Relaxed surfaces of Cs3AsTe3 (P213)

Miller indices refer to the conventional cell with roughly a = 10.8 Å. A slab's termination, or an adsorbate's site, needn't be the most stable one. Unless it was free, the lattice is the bulk crystal's, which may come from another functional.

A (110) slab (8 As, 24 Cs and 24 Te atoms), relaxed in r2SCAN+rVV10 with the first 24 atoms held:
56
Lattice="11.0906 0 0 0 15.6845 0 0 0 31.3897" pbc="T T F"
Cs 0.785 3.921 12.624
Cs 6.287 11.763 12.685
Te 2.862 10.217 12.989
Cs 4.803 2.872 13.734
Cs 7.549 6.755 13.734
Cs 10.306 10.654 13.734
As 2.505 15.306 13.734
As 3.041 7.842 14.113
Te 4.979 14.807 14.486
Te 0.566 7.091 14.612
Cs 9.087 0 14.822
Te 1.621 1.498 15.357
Te 7.166 10.266 16.032
Cs 3.541 11.763 16.568
Te 6.111 4.673 16.778
Te 10.525 12.641 16.904
As 8.586 3.921 17.277
Cs 4.761 1.11 17.655
Cs 2.004 5.008 17.655
Cs 10.349 8.892 17.655
As 8.05 12.142 17.655
Te 8.407 1.546 18.401
Cs 0.742 0 18.705
Cs 6.33 7.842 18.765
Te 6.702 3.377 8.635
Cs 6.062 7.494 8.947
Te 5.906 12.132 9.018
Cs 3.061 3.834 9.219
Te 10.485 4.812 9.197
Cs 9.909 1.155 9.387
As 8.424 11.661 9.469
As 8.15 4.63 10.387
Cs 2.141 12.824 10.48
Cs 0.834 7.969 10.724
Cs 6.217 15.653 10.689
Te 8.494 9.379 10.796
Te 9.391 13.459 11.197
Te 2.554 0.771 11.335
Te 3.94 6.296 12.129
Te 8.336 2.945 12.401
Te 2.791 8.818 18.989
Te 9.486 5.467 19.261
Te 8.1 10.993 20.055
Te 3.846 13.989 20.193
Te 2.949 2.384 20.593
Cs 6.38 3.794 20.666
Cs 0.672 11.795 20.701
Cs 7.686 14.624 20.91
As 2.605 7.134 21.003
As 2.878 0.103 21.92
Cs 4.364 10.609 22.002
Te 4.94 6.952 22.193
Cs 8.606 7.929 22.171
Cs 0.516 4.269 22.443
Te 0.361 15.316 22.372
Te 1.157 8.386 22.754

A (210) slab (12 As, 36 Cs and 36 Te atoms), relaxed in r2SCAN+rVV10 with the first 42 atoms held:
84
Lattice="11.0906 0 0 0 24.7994 0 0 0 32.814" pbc="T T F"
Te 2.862 6.209 12.731
As 8.05 16.479 12.807
Cs 6.287 7.772 12.931
As 3.041 3.6 13.047
Te 2.684 12.618 13.15
Te 0.566 2.729 13.282
Cs 10.306 6.387 13.576
Cs 4.761 20.892 14.278
Te 6.111 24.55 14.572
Te 8.229 14.661 14.704
As 8.586 23.679 14.808
Cs 0.742 19.508 14.923
As 2.505 10.8 15.047
Te 8.407 21.071 15.124
Cs 0.785 15.231 15.354
Cs 2.004 24.591 15.511
Te 7.166 5.292 15.634
Te 4.979 10.09 15.603
Te 3.925 17.533 15.713
Cs 4.803 13.884 16.075
Cs 9.087 10.816 16.199
Cs 3.541 6.544 16.615
Cs 10.349 3.476 16.739
Te 9.47 24.626 17.101
Te 10.525 7.27 17.211
Te 1.621 12.067 17.18
Cs 7.549 17.568 17.303
Cs 6.33 2.129 17.46
Te 2.862 21.088 17.69
As 8.05 6.559 17.767
Cs 6.287 22.651 17.891
As 3.041 18.48 18.006
Te 2.684 2.698 18.11
Te 0.566 17.609 18.242
Cs 10.306 21.267 18.536
Cs 4.761 10.973 19.238
Te 6.111 14.63 19.532
Te 8.229 4.741 19.664
As 8.586 13.76 19.767
Cs 0.742 9.588 19.883
As 2.505 0.881 20.007
Te 8.407 11.151 20.083
Te 2.404 22.399 8.382
Cs 4.96 5.86 9.023
Te 5.959 9.394 9.604
As 8.421 8.563 9.803
Cs 0.713 4.639 10.018
Te 8.335 5.943 10.341
As 2.471 20.733 10.332
Cs 0.674 0.12 10.382
Te 3.805 2.666 10.718
Te 7.06 15.395 10.699
Te 5.012 20.082 10.659
Cs 4.87 23.717 10.864
Cs 2.212 9.546 11.187
Cs 8.913 20.172 11.286
Cs 10.219 13.502 11.355
Cs 3.583 16.825 11.73
Te 9.459 9.697 11.959
Te 10.605 17.016 12.231
Cs 6.371 12.122 12.342
Te 1.667 22.169 12.472
Cs 7.176 2.913 12.738
Cs 1.631 14.446 20.076
Te 7.212 19.99 20.342
Cs 0.826 5.238 20.472
Te 5.06 0.344 20.583
Te 3.914 7.662 20.855
Cs 9.128 0.534 21.084
Cs 4.674 3.858 21.459
Cs 3.368 21.987 21.528
Cs 7.757 7.814 21.627
Cs 10.416 18.442 21.95
Te 1.515 1.964 22.115
Te 9.351 14.693 22.096
Te 10.557 22.077 22.155
Cs 6.219 17.239 22.432
Te 2.789 11.417 22.473
As 8.016 21.426 22.482
Cs 6.259 12.721 22.796
As 2.875 8.797 23.011
Te 0.414 7.966 23.21
Cs 10.505 11.5 23.791
Te 7.949 19.76 24.432

A (211) slab (12 As, 36 Cs and 36 Te atoms), relaxed in r2SCAN+rVV10 with the first 49 atoms held:
84
Lattice="15.6845 0 0 0 19.2096 0 0 0 33.043" pbc="T T F"
Te 7.096 6.69 12.718
Te 0.752 2.812 12.866
Te 12.509 15.618 13.196
Te 10.886 0.287 13.265
Cs 14.575 9.152 13.521
Cs 8.93 13.963 13.534
Cs 14.635 18.781 13.556
Te 2.298 17.051 13.703
Te 13.31 5.463 13.803
As 8.221 4.648 13.943
Te 11.012 10.648 14.117
Te 6.345 2.812 14.158
Te 1.623 6.69 14.237
Te 5.419 11.866 14.548
As 0 4.648 14.599
Cs 7.842 9.152 15.443
Cs 0 13.963 15.417
Cs 7.842 18.781 15.373
Cs 2.834 1.157 15.798
Cs 4.971 5.975 15.819
Cs 5.031 15.555 15.784
As 3.542 11.051 16.207
Cs 11.763 2.932 16.425
Te 8.72 5.463 16.397
Cs 11.763 7.688 16.425
As 11.763 11.67 16.425
Cs 11.763 17.367 16.425
Te 14.138 10.648 16.928
Te 14.939 0.287 17.245
Te 8.594 15.618 17.394
Te 4.667 9.215 17.724
Te 3.044 13.093 17.793
Cs 6.732 2.748 18.048
Cs 1.087 7.56 18.061
Cs 6.793 12.378 18.083
Te 10.14 10.648 18.23
Te 5.467 18.269 18.331
As 0.379 17.454 18.47
Te 3.169 4.245 18.645
Te 14.187 15.618 18.686
Te 9.465 0.287 18.765
Te 13.261 5.463 19.075
As 7.842 17.454 19.127
Cs 7.842 7.56 19.945
Cs 0 12.378 19.901
Cs 0 2.748 19.971
Cs 12.873 9.152 20.312
Cs 10.676 13.963 20.325
Cs 12.813 18.781 20.347
Te 1.202 13.442 8.971
Te 0.042 9.496 9.796
Cs 1.067 17.108 10.03
Te 13.147 18.319 10.023
As 1.794 11.332 10.325
Te 3.93 0.358 10.801
Cs 15.633 6.003 10.899
Cs 13.785 12.703 10.856
Cs 7.788 0.678 11.008
Cs 12.826 2.661 11.23
Cs 3.877 14.188 11.599
Cs 4.076 4.207 11.687
As 11.372 17.431 11.668
Cs 3.792 9.129 12.329
Te 6.451 16.735 12.495
Te 1.286 11.875 12.877
As 4.477 18.43 13.045
Cs 3.338 15.734 20.308
As 11.4 4.451 20.566
As 3.445 5.457 20.926
Cs 3.753 10.875 20.888
Te 0.828 18.346 20.926
Cs 3.963 1.504 21.178
Te 5.878 4.908 21.733
Te 0.707 9.204 22.044
Te 10.565 6.357 22.15
Cs 8.883 2.744 22.224
Te 12.578 2.781 22.238
Te 1.976 4.249 22.738
Te 13.379 12.115 22.796
Cs 14.822 15.563 22.832
Cs 14.221 6.03 22.925
Te 1.869 13.138 23.128
As 0.053 11.273 23.602
Cs 3.545 7.285 23.965

A (310) slab (12 As, 36 Cs and 36 Te atoms), relaxed in r2SCAN+rVV10 with the first 39 atoms held:
84
Lattice="11.0906 0 0 0 35.0717 0 0 0 29.9493" pbc="T T F"
Cs 7.549 0.781 13.002
Te 7.166 13.415 13.12
As 2.505 18.951 13.318
Te 8.229 22.821 13.525
As 3.041 1.584 13.827
Te 9.47 7.796 13.8
Te 4.979 18.169 13.768
Te 0.566 0.689 13.936
Te 2.862 4.211 13.883
Cs 10.349 11.46 13.957
Cs 4.761 29.05 13.984
Cs 0.785 23.293 14.249
Cs 6.287 5.73 14.303
Cs 3.541 14.515 14.269
Cs 0.742 27.588 14.426
Cs 6.33 10.025 14.481
Cs 9.087 18.803 14.46
Cs 10.306 4.268 14.745
Cs 4.803 21.858 14.772
Te 8.407 29.107 14.846
Te 6.111 32.629 14.793
Te 3.925 25.522 14.93
As 8.586 31.734 14.902
Te 10.525 15.15 14.961
Te 2.684 10.497 15.204
As 8.05 14.368 15.411
Te 1.621 19.903 15.609
Cs 2.004 32.537 15.728
Cs 7.549 25.331 16.509
Te 7.166 2.894 16.627
As 2.505 8.429 16.826
Te 8.229 12.3 17.032
Te 4.979 7.647 17.275
As 3.041 26.134 17.334
Te 9.47 32.347 17.307
Te 0.566 25.239 17.444
Te 2.862 28.761 17.39
Cs 10.349 0.939 17.464
Cs 4.761 18.529 17.491
Te 2.184 31.216 8.422
Te 7.164 24.092 9.729
Cs 10.323 22.124 10.147
As 2.288 29.396 10.223
Cs 5.002 4.453 10.291
Te 4.82 28.651 10.317
Cs 0.709 33.655 10.696
Cs 8.67 28.506 10.764
Cs 4.793 32.268 10.92
Cs 0.791 3.106 10.967
Cs 6.102 20.562 10.953
Cs 3.627 25.149 10.98
Te 6.066 7.867 11.257
Te 3.856 0.966 11.403
Te 8.43 4.349 11.436
As 8.521 7.042 11.433
Te 10.732 25.502 11.374
Te 2.568 21.055 11.709
As 8.2 24.921 11.948
Te 1.672 30.689 12.517
Cs 2.216 7.719 12.983
Cs 6.303 30.246 17.741
Cs 9.217 7.947 17.899
Cs 0.715 17.142 17.857
Cs 3.433 4.413 17.976
Cs 0.761 12.762 17.991
Cs 6.402 34.755 18.149
Te 10.704 4.493 18.433
As 8.438 21.598 18.385
Te 5.901 22.351 18.36
Cs 10.481 28.708 18.395
Te 8.422 18.947 18.502
Cs 4.755 11.197 18.586
Te 3.847 15.024 18.568
Cs 1.757 21.943 18.928
As 8.224 3.788 18.953
Te 1.584 9.224 19.075
Cs 7.746 15.326 19.101
Te 8.333 1.736 20.48
Te 2.9 18.549 20.743
Te 9.371 22.303 20.693
As 2.829 15.893 20.878
Te 0.319 15.197 20.973
Cs 6.211 20.393 21.407
Cs 10.495 18.769 21.842
